Relaxed point defects in SrV2O6 (C2/m)

Each is one defect in a periodic cell, named by the atoms that it adds and removes. Nearby atoms may have rearranged, and its site needn't be the most stable one. Unless it was free, the lattice is the bulk crystal's, which may come from another functional.

O in place of one V atom (O37Sr6V11, charge -1), loosely relaxed in r2SCAN:
54
Lattice="-3.5532 5.5567 -7.1099 -3.5532 -5.5567 -7.1099 -10.5363 0 -0.0594" pbc="T T T"
Sr -17.389 -0.001 -14.077
O -11.028 0.016 -13.304
O -8.54 0.014 -12.212
V -15.435 -1.817 -11.898
V -10.129 0.011 -11.875
O -15.784 -0.018 -11.76
V -15.435 1.79 -11.85
O -10.403 -1.846 -11.429
O -10.406 1.864 -11.421
O -10.643 0.006 -9.991
O -5.09 -1.985 -9.889
O -5.136 1.995 -9.892
V -5.709 -3.699 -9.489
V -10.945 -1.834 -9.542
V -10.943 1.849 -9.538
O -12.534 -1.809 -9.176
O -12.527 1.817 -9.154
O -7.298 -3.428 -9.091
O -7.269 -0.164 -9.148
O -7.323 3.492 -9.139
O -6.002 -0.107 -9.026
O -4.801 -3.9 -8.062
O -10.044 -1.802 -8.118
O -10.015 1.82 -8.133
O -4.824 3.925 -8.078
O -5.607 -0.06 -7.735
Sr -3.67 -1.883 -7.292
Sr -3.74 1.878 -7.347
Sr -8.816 -3.699 -7.159
Sr -8.786 3.72 -7.182
Sr -8.808 0.009 -6.976
O -12.82 -3.499 -6.163
O -7.523 -1.885 -6.153
O -13.031 0.033 -6.249
O -7.487 1.898 -6.177
O -12.826 3.476 -6.203
O -10.292 -3.695 -5.158
O -5.022 -1.79 -5.171
O -10.46 0.025 -5.245
O -5.007 1.806 -5.162
O -10.295 3.684 -5.223
V -12.065 0.01 -4.841
V -6.584 1.862 -4.754
V -6.596 -1.845 -4.748
O -12.234 -1.791 -4.355
O -6.958 0.011 -4.34
O -12.229 1.83 -4.331
O -7.123 -1.842 -2.851
O -2.151 0.019 -2.912
O -7.11 1.861 -2.853
V -2.168 -1.851 -2.405
V -7.466 0.011 -2.437
O -9.055 0.016 -2.079
O -6.597 0.008 -0.987

O in place of one V atom (O37Sr6V11, charge -3), loosely relaxed in r2SCAN:
54
Lattice="-3.5532 5.5567 -7.1099 -3.5532 -5.5567 -7.1099 -10.5363 0 -0.0594" pbc="T T T"
Sr -17.397 -0.004 -14.083
O -11.067 -0.072 -13.201
O -8.531 -0.028 -12.215
O -15.759 -0.004 -11.853
V -15.465 1.809 -11.921
V -10.111 -0.043 -11.806
O -10.29 -1.88 -11.294
O -10.345 1.795 -11.333
O -15.523 -2.046 -10.048
O -5.052 2.069 -9.993
O -10.71 -0.04 -9.942
V -10.941 1.799 -9.465
V -10.89 -1.865 -9.443
O -7.249 -3.503 -9.165
O -7.29 3.63 -9.229
O -12.483 -1.906 -9.064
O -12.547 1.821 -9.14
O -7.453 0.571 -8.922
O -6.221 -0.072 -8.849
O -4.765 -3.943 -8.14
O -9.943 -1.801 -8.054
O -4.809 3.956 -8.142
O -10.056 1.719 -8.041
O -5.646 0.001 -7.5
Sr -3.837 -1.818 -7.385
Sr -3.875 1.819 -7.443
Sr -8.731 3.627 -7.269
Sr -8.743 -3.764 -7.214
Sr -8.576 -0.036 -6.912
O -13.025 0.024 -6.4
O -12.927 -3.475 -6.185
O -12.915 3.466 -6.209
O -7.501 -2.03 -6.058
O -7.536 1.958 -5.982
O -10.452 0.017 -5.364
O -10.334 -3.656 -5.303
O -10.327 3.649 -5.34
O -4.969 -1.886 -5.113
O -4.975 1.788 -5.134
V -12.065 0.014 -4.985
V -11.898 3.727 -4.834
V -6.537 -1.919 -4.675
V -6.53 1.83 -4.643
O -12.297 -1.758 -4.477
O -12.295 1.799 -4.467
O -6.906 -0.043 -4.284
O -2.007 0.025 -3.007
O -7.048 -1.9 -2.775
O -7.021 1.808 -2.738
V -2.125 -1.808 -2.5
V -2.094 1.86 -2.479
V -7.412 -0.037 -2.38
O -9.009 -0.035 -2.045
O -6.531 -0.062 -0.927

O in place of one V atom (O37Sr6V11, charge -2, atomic moments summing to 0.9 μB), loosely relaxed in r2SCAN:
54
Lattice="-3.5532 5.5567 -7.1099 -3.5532 -5.5567 -7.1099 -10.5363 0 -0.0594" pbc="T T T"
Sr -17.396 -0.001 -14.102
O -11.046 0.009 -13.223
O -8.53 0.006 -12.208
V -15.441 -1.822 -11.917
V -15.439 1.822 -11.921
O -15.726 0.001 -11.831
V -10.107 0.006 -11.818
O -10.344 -1.84 -11.35
O -10.341 1.853 -11.348
O -5.046 -2.054 -9.972
O -5.041 2.049 -9.973
O -10.655 0.006 -9.94
V -10.913 -1.832 -9.48
V -10.909 1.844 -9.478
O -7.308 -3.479 -9.164
O -7.306 3.467 -9.156
O -12.504 -1.847 -9.134
O -12.499 1.86 -9.127
O -7.422 -0.061 -9.019
O -6.12 -0.006 -8.921
O -4.808 -3.945 -8.134
O -10.02 -1.784 -8.059
O -10.011 1.797 -8.06
O -4.807 3.938 -8.13
O -5.668 -0.005 -7.591
Sr -3.808 -1.865 -7.394
Sr -3.806 1.86 -7.391
Sr -8.759 -3.706 -7.209
Sr -8.76 3.723 -7.203
Sr -8.717 0.007 -6.881
O -13.051 -0.003 -6.387
O -12.877 -3.485 -6.213
O -12.883 3.483 -6.205
O -7.512 -1.948 -6.079
O -7.506 1.961 -6.083
O -10.298 -3.623 -5.267
O -10.498 -0.004 -5.292
O -10.3 3.625 -5.264
O -4.998 -1.806 -5.146
O -4.994 1.821 -5.145
V -12.121 -0.003 -4.944
V -6.56 -1.863 -4.695
V -6.557 1.877 -4.697
O -12.341 -1.785 -4.446
O -12.334 1.779 -4.447
O -6.938 0.008 -4.311
O -2.127 -0.004 -2.976
O -7.055 -1.84 -2.79
O -7.053 1.855 -2.792
V -2.154 -1.854 -2.464
V -2.155 1.845 -2.468
V -7.432 0.009 -2.404
O -9.026 0.009 -2.083
O -6.593 0.008 -0.935

Sr in place of one O atom (O35Sr7V12, charge +2), loosely relaxed in r2SCAN:
54
Lattice="-3.5532 5.5567 -7.1099 -3.5532 -5.5567 -7.1099 -10.5363 0 -0.0594" pbc="T T T"
O -11.01 0.001 -13.317
O -8.547 -0.006 -12.19
V -10.15 -0.001 -11.871
V -15.233 -1.809 -11.803
V -15.233 1.81 -11.804
O -10.492 -1.853 -11.477
O -10.488 1.852 -11.477
O -15.188 0.001 -11.332
O -5.584 -1.793 -9.968
O -5.587 1.796 -9.97
O -10.678 -0.001 -9.923
V -6.09 0.002 -9.889
V -11.179 -1.855 -9.606
V -11.177 1.855 -9.605
V -5.739 -3.659 -9.49
V -5.741 3.662 -9.491
O -12.795 -1.773 -9.416
O -12.793 1.775 -9.414
O -7.307 -3.688 -9.036
O -7.309 3.692 -9.039
O -7.413 0 -8.821
O -4.746 -3.519 -8.122
O -4.749 3.52 -8.124
O -10.561 -1.973 -8.026
O -10.557 1.972 -8.027
Sr -9.381 -0.002 -7.248
Sr -8.847 -3.677 -7.123
Sr -13.511 -2.09 -7.069
Sr -13.513 2.095 -7.069
Sr -8.845 3.677 -7.122
Sr -5.855 0 -6.946
O -12.802 0.002 -6.177
O -12.53 -3.989 -6.136
O -7.626 -1.631 -6.115
O -7.627 1.629 -6.117
O -12.53 3.99 -6.135
O -5.099 -1.83 -5.377
O -5.1 1.832 -5.376
O -10.112 -3.437 -5.04
O -10.343 0.001 -5.005
O -10.112 3.438 -5.04
V -6.643 -1.895 -4.742
V -11.935 0.001 -4.683
V -6.644 1.894 -4.744
O -12.271 -1.875 -4.359
O -12.272 1.877 -4.358
O -6.704 0 -4.264
O -7.238 -1.869 -2.904
O -7.238 1.867 -2.902
O -1.854 0.001 -2.733
V -7.459 0 -2.434
O -9.042 -0.001 -2.034
O -6.537 -0.001 -1.032
Sr -0.121 -0.001 -0.093

Sr in place of one O atom (O35Sr7V12, charge +4), loosely relaxed in r2SCAN:
54
Lattice="-3.5532 5.5567 -7.1099 -3.5532 -5.5567 -7.1099 -10.5363 0 -0.0594" pbc="T T T"
Sr -17.433 -0.002 -14.169
O -11.005 0.002 -13.39
O -8.539 0.002 -12.237
O -13.714 -1.605 -11.996
O -13.713 1.598 -11.996
V -10.149 0.002 -11.946
V -15.291 -1.841 -11.791
O -16.237 -0.001 -11.833
V -15.291 1.837 -11.792
O -10.488 -1.865 -11.559
O -10.489 1.87 -11.562
V -6.191 -0.002 -10.061
O -10.679 0.003 -10.01
V -11.158 -1.851 -9.669
O -5.322 -1.492 -9.714
O -5.322 1.487 -9.713
V -11.158 1.856 -9.67
O -12.775 -1.757 -9.47
O -12.775 1.765 -9.472
V -5.639 -3.709 -9.314
V -5.639 3.704 -9.313
O -7.594 -0.001 -9.184
O -7.184 -3.414 -8.902
O -7.183 3.409 -8.9
O -10.539 -1.965 -8.091
O -10.54 1.97 -8.092
O -4.637 -3.595 -7.989
O -4.635 3.59 -7.99
Sr -13.589 -1.914 -7.189
Sr -9.581 0.003 -7.157
Sr -13.585 1.911 -7.19
Sr -8.918 -3.695 -7.113
Sr -6.117 0.005 -7.072
Sr -8.918 3.7 -7.113
O -12.349 -3.619 -6.237
O -12.351 3.617 -6.236
O -7.753 -1.617 -6.147
O -7.753 1.625 -6.146
O -12.51 -0.002 -6.023
O -5.18 -1.731 -5.537
O -5.18 1.737 -5.535
V -6.692 -1.881 -4.822
V -6.692 1.886 -4.82
O -10.193 -0.002 -4.749
V -11.784 -0.003 -4.49
O -6.774 0.003 -4.342
O -12.047 -1.943 -4.093
O -12.049 1.939 -4.095
O -7.236 -1.865 -2.972
O -7.236 1.869 -2.969
O -1.989 -0.003 -2.597
V -7.481 0.002 -2.491
O -9.058 0.002 -2.063
O -6.552 0.001 -1.092

Sr in place of one O atom (O35Sr7V12, charge +1, atomic moments summing to 1 μB), loosely relaxed in r2SCAN:
54
Lattice="-3.5532 5.5567 -7.1099 -3.5532 -5.5567 -7.1099 -10.5363 0 -0.0594" pbc="T T T"
O -11.032 0.001 -13.328
O -8.561 -0.004 -12.226
V -10.163 -0.002 -11.879
V -15.238 -1.804 -11.811
V -15.238 1.808 -11.811
O -10.502 -1.823 -11.457
O -10.498 1.82 -11.456
O -15.179 0.002 -11.334
O -5.585 -1.799 -9.978
O -5.588 1.804 -9.979
O -10.68 -0.001 -9.898
V -6.083 0.003 -9.883
V -11.17 -1.86 -9.592
V -11.167 1.858 -9.592
V -5.742 -3.653 -9.504
V -5.743 3.66 -9.505
O -12.79 -1.786 -9.392
O -12.787 1.783 -9.387
O -7.311 -3.696 -9.063
O -7.312 3.703 -9.065
O -7.418 0 -8.821
O -4.754 -3.527 -8.135
O -4.755 3.529 -8.135
O -10.545 -1.967 -8.01
O -10.536 1.966 -8.014
Sr -9.347 -0.001 -7.221
Sr -8.832 -3.664 -7.124
Sr -8.827 3.663 -7.122
Sr -13.536 -2.092 -7.049
Sr -13.541 2.096 -7.047
Sr -5.935 -0.003 -6.876
O -12.749 0.002 -6.203
O -12.543 -3.989 -6.138
O -7.682 -1.651 -6.127
O -7.681 1.647 -6.127
O -12.544 3.991 -6.138
O -5.065 -1.841 -5.395
O -5.066 1.841 -5.396
O -10.121 3.441 -5.051
O -10.121 -3.439 -5.049
O -10.332 0.002 -4.973
V -6.637 -1.901 -4.757
V -6.637 1.897 -4.757
V -11.926 0.002 -4.686
O -12.269 -1.873 -4.37
O -12.271 1.877 -4.37
O -6.7 -0.001 -4.244
O -7.231 -1.879 -2.889
O -7.227 1.879 -2.887
O -1.849 0.002 -2.746
V -7.437 -0.001 -2.443
O -9.029 0.001 -2.037
O -6.512 -0.002 -1.036
Sr -0.117 0.001 -0.106

V in place of one O atom (O35Sr6V13, charge +1, atomic moments summing to 3.7 μB), loosely relaxed in r2SCAN:
54
Lattice="-3.5532 5.5567 -7.1099 -3.5532 -5.5567 -7.1099 -10.5363 0 -0.0594" pbc="T T T"
O -10.992 0 -13.055
O -8.347 0.001 -12.269
O -13.897 -1.369 -11.886
O -13.896 1.367 -11.887
V -9.898 0 -11.754
O -10.133 -1.862 -11.312
O -10.134 1.863 -11.312
V -13.549 0.001 -10.522
O -5.955 -1.76 -10.207
O -5.955 1.759 -10.208
O -10.276 0 -9.839
V -5.886 0 -9.553
V -10.9 -1.842 -9.539
O -12.564 -1.38 -9.489
O -12.565 1.381 -9.489
V -10.9 1.844 -9.539
O -7.487 -3.733 -9.026
O -7.485 3.732 -9.025
O -14.811 0 -8.918
O -7.16 0 -8.52
O -4.875 -3.484 -8.315
O -4.873 3.483 -8.316
O -10.285 -1.968 -7.968
O -10.284 1.967 -7.968
Sr -13.886 -1.851 -7.286
Sr -13.884 1.851 -7.285
Sr -9.047 0 -7.051
Sr -8.901 -3.76 -6.942
Sr -8.901 3.76 -6.942
O -12.862 -3.871 -6.291
O -12.62 0 -6.283
O -12.865 3.872 -6.289
O -7.692 -1.867 -5.972
O -7.691 1.867 -5.973
O -5.044 -1.771 -5.401
O -5.043 1.772 -5.401
O -10.291 0 -4.924
V -12.037 -3.699 -4.825
V -12.037 3.699 -4.824
V -6.554 -1.827 -4.742
V -11.909 0 -4.745
V -6.553 1.827 -4.743
O -12.275 -1.847 -4.378
O -12.277 1.846 -4.378
O -6.725 0.001 -4.229
O -7.245 -1.86 -2.866
O -7.244 1.86 -2.866
O -2.085 -0.001 -2.835
V -2.397 -1.898 -2.484
V -2.398 1.898 -2.484
V -7.48 0.001 -2.414
O -9.088 0.001 -2.112
O -6.626 0 -0.958
Sr -0.23 0 -0.289

V in place of one O atom (O35Sr6V13, charge +3, atomic moments summing to 1.9 μB), loosely relaxed in r2SCAN:
54
Lattice="-3.5532 5.5567 -7.1099 -3.5532 -5.5567 -7.1099 -10.5363 0 -0.0594" pbc="T T T"
O -10.969 0.002 -12.97
O -8.29 0.008 -12.275
O -13.953 -1.358 -11.886
O -13.931 1.382 -11.853
V -9.825 0.005 -11.71
O -10.023 -1.86 -11.23
O -10.033 1.868 -11.232
V -13.452 0.009 -10.592
O -6.062 1.625 -10.36
O -6.058 -1.655 -10.335
O -10.225 0.003 -9.799
V -5.916 -0.01 -9.563
V -10.844 -1.847 -9.506
O -12.497 -1.39 -9.484
O -12.494 1.396 -9.464
V -10.843 1.852 -9.502
O -7.622 -3.676 -9.151
O -7.618 3.655 -9.153
O -14.785 0.008 -9.091
O -5.034 -3.442 -8.376
O -5.033 3.422 -8.385
O -6.829 0.005 -8.231
O -10.247 -1.924 -7.938
O -10.239 1.929 -7.937
Sr -13.966 -1.864 -7.335
Sr -13.972 1.857 -7.331
Sr -8.827 -3.742 -6.927
Sr -8.958 0.003 -6.947
Sr -8.824 3.75 -6.931
O -12.847 -3.88 -6.369
O -12.655 -0.004 -6.354
O -12.878 3.888 -6.353
O -7.618 -1.869 -5.902
O -7.616 1.879 -5.9
O -4.983 -1.747 -5.333
O -4.981 1.751 -5.329
V -12.06 -3.643 -4.913
O -10.38 -0.001 -4.924
V -12.065 3.635 -4.917
V -11.998 -0.002 -4.803
V -6.486 -1.813 -4.671
V -6.484 1.821 -4.669
O -12.382 -1.858 -4.437
O -12.386 1.845 -4.429
O -6.673 0.004 -4.128
O -7.243 -1.892 -2.791
O -2.184 -0.007 -2.842
O -7.246 1.9 -2.792
V -2.518 -1.879 -2.564
V -2.519 1.866 -2.557
V -7.45 0.002 -2.34
O -9.055 0.002 -2.047
O -6.587 0.004 -0.898
Sr -0.334 -0.005 -0.378

V in place of one O atom (O35Sr6V13, charge +5, atomic moments summing to 1.8 μB), loosely relaxed in r2SCAN:
54
Lattice="-3.5532 5.5567 -7.1099 -3.5532 -5.5567 -7.1099 -10.5363 0 -0.0594" pbc="T T T"
O -10.84 -0.001 -13.31
O -8.369 0.001 -12.119
O -13.83 -1.301 -11.898
V -9.984 0 -11.863
O -13.829 1.298 -11.9
O -10.196 -1.856 -11.299
O -10.199 1.856 -11.3
V -13.069 -0.001 -10.523
O -5.725 -1.574 -10.282
O -5.725 1.574 -10.285
O -11.085 0 -10.217
V -11.087 -1.925 -9.628
V -11.088 1.925 -9.629
O -12.792 -1.527 -9.364
V -5.993 0.001 -9.354
O -12.792 1.527 -9.365
O -7.427 -3.622 -9.233
O -7.423 3.62 -9.23
O -7.501 0 -8.799
O -4.951 -3.497 -8.233
O -10.248 -1.832 -8.201
O -10.248 1.83 -8.202
O -4.946 3.497 -8.234
O -4.858 0.003 -8.135
Sr -8.821 -3.738 -7.165
Sr -8.822 3.737 -7.166
Sr -13.976 -1.838 -7.121
Sr -13.972 1.839 -7.119
Sr -8.985 0.001 -6.942
O -12.393 -0.002 -6.252
O -12.665 -3.881 -6.157
O -12.67 3.887 -6.153
O -7.564 -1.905 -6.102
O -7.564 1.906 -6.101
O -5.017 -1.764 -5.204
O -5.017 1.763 -5.206
V -11.841 -3.59 -4.757
O -10.094 0.003 -4.813
V -11.843 3.59 -4.756
V -6.585 -1.82 -4.748
V -11.708 0 -4.722
V -6.585 1.821 -4.749
O -11.97 -1.868 -4.368
O -11.979 1.868 -4.372
O -6.869 0 -4.235
O -7.491 -1.883 -2.898
O -2.018 0 -2.853
O -7.492 1.883 -2.899
V -2.297 -1.849 -2.497
V -2.301 1.849 -2.498
V -7.626 0.001 -2.429
O -9.2 0 -2.007
O -6.648 0 -1.065
Sr -0.241 0.001 -0.117

V in place of one O atom (O35Sr6V13, charge -1), loosely relaxed in r2SCAN:
54
Lattice="-3.5532 5.5567 -7.1099 -3.5532 -5.5567 -7.1099 -10.5363 0 -0.0594" pbc="T T T"
O -10.736 0.004 -13.289
O -8.23 0.047 -12.092
V -9.955 0.017 -11.789
V -6.429 -0.021 -11.646
O -10.17 -1.837 -11.315
O -10.21 1.879 -11.334
O -5.884 -1.42 -10.359
O -5.869 1.429 -10.336
O -10.634 0.02 -9.956
V -10.905 -1.825 -9.487
V -10.903 1.88 -9.496
O -7.529 3.534 -9.41
O -7.496 -3.509 -9.288
O -12.524 -1.854 -9.256
V -5.92 -0.01 -9.153
O -12.518 1.905 -9.244
O -4.832 3.34 -8.464
O -4.808 -3.374 -8.382
O -7.377 -0.004 -8.384
O -4.52 -0.044 -8.167
O -10.158 -1.815 -7.967
O -10.122 1.84 -7.998
Sr -13.902 1.848 -7.19
Sr -8.613 3.691 -7.213
Sr -8.645 -3.658 -7.122
Sr -13.813 -1.88 -7.122
Sr -9.113 0.03 -6.629
O -13 -4.233 -6.151
O -12.667 0.046 -6.155
O -13.101 4.119 -6.134
O -7.614 -1.812 -5.925
O -7.589 1.876 -5.939
O -10.281 3.831 -5.433
O -10.242 -3.904 -5.28
O -4.966 -1.814 -5.29
O -4.948 1.85 -5.26
V -11.865 3.689 -4.979
V -11.85 -3.739 -4.929
V -6.485 -1.825 -4.673
V -6.478 1.873 -4.669
O -12.325 -1.975 -4.538
O -10.362 -0.05 -4.517
V -12.007 -0.01 -4.532
O -12.256 1.951 -4.388
O -6.687 0.025 -4.192
O -7.028 -1.833 -2.775
O -7.043 1.879 -2.778
V -2.362 -1.877 -2.648
O -2.159 -0.015 -2.565
V -2.343 1.821 -2.545
V -7.304 0.026 -2.34
O -8.89 0.016 -1.922
O -6.347 0.029 -0.96
Sr -0.402 -0.033 -0.534

V in place of one O atom (O35Sr6V13, charge +2, atomic moments summing to 2.8 μB), loosely relaxed in r2SCAN:
54
Lattice="-3.5532 5.5567 -7.1099 -3.5532 -5.5567 -7.1099 -10.5363 0 -0.0594" pbc="T T T"
O -10.981 0.006 -12.979
O -8.302 -0.009 -12.288
O -13.953 -1.368 -11.896
O -13.972 1.368 -11.917
V -9.838 -0.003 -11.717
O -10.058 -1.862 -11.258
O -10.036 1.858 -11.247
V -13.481 0.004 -10.517
O -6.031 -1.654 -10.328
O -6.041 1.678 -10.313
O -10.206 -0.011 -9.801
V -5.941 0.007 -9.552
V -10.845 -1.84 -9.497
O -12.505 -1.397 -9.474
O -12.501 1.381 -9.497
V -10.835 1.84 -9.499
O -7.594 -3.657 -9.131
O -7.591 3.682 -9.111
O -14.824 -0.004 -9.029
O -4.996 -3.437 -8.386
O -4.992 3.443 -8.376
O -6.915 -0.004 -8.261
O -10.243 -1.938 -7.922
O -10.233 1.933 -7.923
Sr -13.957 -1.859 -7.328
Sr -13.949 1.853 -7.335
Sr -8.857 -3.754 -6.925
Sr -8.987 -0.004 -6.932
Sr -8.857 3.753 -6.911
O -12.887 -3.885 -6.362
O -12.867 3.868 -6.381
O -12.644 -0.006 -6.345
O -7.62 -1.889 -5.914
O -7.622 1.879 -5.922
O -4.977 -1.752 -5.33
O -4.98 1.756 -5.34
V -12.067 -3.646 -4.916
O -10.373 0.002 -4.897
V -12.056 3.646 -4.923
V -11.994 -0.001 -4.786
V -6.489 -1.825 -4.677
V -6.491 1.824 -4.685
O -12.385 -1.844 -4.425
O -12.392 1.842 -4.436
O -6.691 0.001 -4.172
O -7.199 -1.871 -2.808
O -2.174 0.004 -2.836
O -7.19 1.875 -2.808
V -2.499 1.897 -2.56
V -2.497 -1.878 -2.545
V -7.439 0.001 -2.359
O -9.049 0.009 -2.073
O -6.588 -0.002 -0.905
Sr -0.303 -0.005 -0.377

V in place of one O atom (O35Sr6V13, charge +4, atomic moments summing to 1 μB), loosely relaxed in r2SCAN:
54
Lattice="-3.5532 5.5567 -7.1099 -3.5532 -5.5567 -7.1099 -10.5363 0 -0.0594" pbc="T T T"
O -10.836 -0.001 -13.052
O -8.222 0.001 -12.129
O -13.956 -1.338 -11.884
O -13.956 1.34 -11.884
V -9.806 0 -11.7
O -10.046 -1.877 -11.245
O -10.047 1.878 -11.245
V -13.482 0 -10.49
O -6.037 -1.694 -10.305
O -6.036 1.691 -10.306
O -10.331 0 -9.831
V -10.906 -1.881 -9.555
V -5.938 -0.002 -9.567
V -10.907 1.882 -9.555
O -12.576 -1.399 -9.484
O -12.577 1.4 -9.487
O -7.567 -3.719 -9.128
O -7.564 3.716 -9.125
O -14.828 0 -9.043
O -5.004 -3.466 -8.34
O -6.924 0 -8.295
O -5 3.464 -8.341
O -10.286 -1.975 -8.004
O -10.287 1.973 -8.005
Sr -13.931 -1.865 -7.299
Sr -13.927 1.865 -7.297
Sr -8.825 -3.766 -6.957
Sr -9.034 0 -7.042
Sr -8.829 3.766 -6.957
O -12.805 -3.907 -6.251
O -12.583 -0.002 -6.311
O -12.81 3.911 -6.255
O -7.645 -1.865 -5.962
O -7.645 1.867 -5.963
O -5.01 -1.747 -5.382
O -5.011 1.748 -5.383
O -10.274 0.005 -4.925
V -12.03 -3.635 -4.815
V -11.886 0.002 -4.779
V -12.032 3.638 -4.82
V -6.521 -1.805 -4.728
V -6.521 1.806 -4.729
O -12.205 -1.875 -4.415
O -12.215 1.876 -4.417
O -6.701 0.001 -4.158
O -7.368 -1.891 -2.862
O -2.134 -0.001 -2.886
O -7.368 1.892 -2.862
V -2.468 -1.863 -2.53
V -2.47 1.862 -2.531
V -7.529 0.001 -2.374
O -9.124 0.001 -2.015
O -6.62 0.001 -0.964
Sr -0.351 0 -0.267

V in place of one O atom (O35Sr6V13, charge +6, atomic moments summing to 1 μB), loosely relaxed in r2SCAN:
54
Lattice="-3.5532 5.5567 -7.1099 -3.5532 -5.5567 -7.1099 -10.5363 0 -0.0594" pbc="T T T"
O -10.778 -0.008 -13.407
O -8.329 0.001 -12.214
V -9.945 -0.005 -11.961
O -13.962 1.282 -11.657
O -13.985 -1.264 -11.627
O -10.044 -1.848 -11.306
O -10.057 1.84 -11.314
O -11.233 -0.006 -10.435
O -6.034 -1.552 -10.318
O -6.019 1.556 -10.332
V -13.169 -0.006 -10.157
V -10.959 -1.909 -9.696
V -10.962 1.9 -9.701
V -5.851 0.007 -9.401
O -12.687 -1.532 -9.274
O -12.692 1.523 -9.279
O -7.584 -3.702 -9.208
O -7.574 3.69 -9.227
O -14.746 0.003 -8.93
O -10.031 1.706 -8.358
O -5.072 -3.435 -8.263
O -10.031 -1.719 -8.349
O -5.066 3.439 -8.264
O -6.731 0.022 -8.069
Sr -8.905 -3.753 -7.108
Sr -13.976 -1.885 -7.126
Sr -13.971 1.894 -7.125
Sr -8.893 3.742 -7.135
Sr -8.861 -0.003 -6.884
O -12.51 0.001 -6.251
O -12.625 -3.892 -6.197
O -12.642 3.915 -6.183
O -7.579 -1.976 -6.038
O -7.584 1.976 -6.03
O -5.009 -1.67 -5.256
O -5.011 1.661 -5.263
O -10.199 0.022 -4.869
V -11.956 -3.606 -4.712
V -6.548 -1.818 -4.74
V -11.808 0.004 -4.731
V -6.548 1.813 -4.739
V -11.975 3.613 -4.701
O -12.1 -1.871 -4.352
O -12.129 1.878 -4.356
O -6.898 -0.003 -4.24
O -7.442 -1.915 -2.868
O -7.446 1.907 -2.867
O -2.084 0.002 -2.816
V -2.445 -1.825 -2.496
V -2.458 1.826 -2.489
V -7.624 -0.003 -2.437
O -9.212 -0.009 -2.099
O -6.718 -0.004 -1.029
Sr -0.298 0.006 -0.25

V in place of one Sr atom (O36Sr5V13, charge +3), loosely relaxed in r2SCAN:
54
Lattice="-3.5532 5.5567 -7.1099 -3.5532 -5.5567 -7.1099 -10.5363 0 -0.0594" pbc="T T T"
O -11.254 -0.004 -13.093
O -8.631 0.001 -12.637
V -15.67 -1.79 -11.905
V -10.096 -0.002 -11.887
V -15.667 1.797 -11.9
O -10.372 -1.878 -11.38
O -10.377 1.873 -11.382
O -15.775 0 -11.336
O -10.596 -0.002 -9.926
O -5.196 -1.917 -9.834
O -5.198 1.916 -9.837
V -11.068 -1.82 -9.55
V -11.072 1.818 -9.55
V -5.64 -0.002 -9.388
O -12.657 -1.71 -9.193
O -12.66 1.704 -9.195
O -7.241 -0.002 -9.127
O -6.99 -3.703 -8.885
O -6.987 3.702 -8.883
O -4.398 -4.215 -8.16
O -4.4 4.213 -8.164
O -10.177 -1.982 -8.131
O -10.182 1.974 -8.129
O -4.842 0.002 -7.926
Sr -8.935 -0.003 -7.282
Sr -8.746 -3.662 -7.066
Sr -3.573 -1.954 -7.112
Sr -3.572 1.959 -7.113
Sr -8.747 3.656 -7.071
O -12.823 0.001 -6.369
O -13.197 -4.214 -6.18
O -13.203 4.214 -6.177
O -7.529 -1.754 -6.132
O -7.528 1.75 -6.132
O -10.624 -3.724 -5.387
O -10.629 3.727 -5.398
O -10.402 0.003 -5.205
O -5.032 -1.849 -5.119
O -5.031 1.84 -5.119
V -12.002 0.004 -4.92
V -6.617 -1.844 -4.727
V -6.616 1.839 -4.728
O -12.433 -1.921 -4.476
O -12.434 1.923 -4.473
O -6.752 -0.003 -4.162
O -1.886 0.001 -2.983
O -7.512 -1.789 -2.883
O -7.511 1.783 -2.884
V -1.955 -1.794 -2.401
V -7.447 -0.001 -2.413
V -1.958 1.794 -2.404
O -9.049 0.001 -1.356
O -6.284 -0.001 -1.256
V -10.318 0.006 -0.231

V in place of one Sr atom (O36Sr5V13, charge +2, atomic moments summing to 1 μB), loosely relaxed in r2SCAN:
54
Lattice="-3.5532 5.5567 -7.1099 -3.5532 -5.5567 -7.1099 -10.5363 0 -0.0594" pbc="T T T"
O -11.22 -0.003 -13.114
O -8.607 0.001 -12.611
V -15.647 -1.793 -11.913
V -10.082 -0.002 -11.888
V -15.647 1.796 -11.911
O -10.372 -1.875 -11.389
O -10.377 1.871 -11.391
O -15.717 0 -11.309
O -10.577 -0.002 -9.932
O -5.215 -1.909 -9.836
O -5.215 1.91 -9.84
V -11.055 -1.824 -9.554
V -11.057 1.822 -9.554
V -5.632 -0.001 -9.392
O -12.64 -1.698 -9.193
O -12.643 1.694 -9.194
O -7.239 0 -9.122
O -7.035 -3.688 -8.882
O -7.034 3.686 -8.881
O -4.444 -4.172 -8.168
O -4.445 4.17 -8.168
O -10.162 -1.976 -8.134
O -10.166 1.969 -8.134
O -4.821 0.002 -7.932
Sr -8.931 -0.002 -7.277
Sr -8.753 -3.669 -7.066
Sr -3.566 -1.968 -7.114
Sr -3.565 1.97 -7.113
Sr -8.754 3.664 -7.07
O -12.842 0 -6.358
O -13.151 -4.176 -6.17
O -13.153 4.176 -6.166
O -7.548 -1.755 -6.128
O -7.547 1.753 -6.128
O -10.587 -3.708 -5.38
O -10.588 3.713 -5.386
O -10.408 0 -5.205
O -5.044 -1.837 -5.127
O -5.042 1.83 -5.127
V -12.013 0.001 -4.907
V -6.627 -1.836 -4.728
V -6.626 1.832 -4.728
O -12.425 -1.914 -4.463
O -12.423 1.914 -4.461
O -6.784 -0.002 -4.166
O -1.944 -0.001 -2.997
O -7.486 -1.799 -2.888
O -7.485 1.795 -2.889
V -1.988 -1.798 -2.387
V -7.481 -0.001 -2.392
V -1.989 1.799 -2.388
O -9.055 0 -1.43
O -6.314 -0.002 -1.235
V -10.324 0.003 -0.242
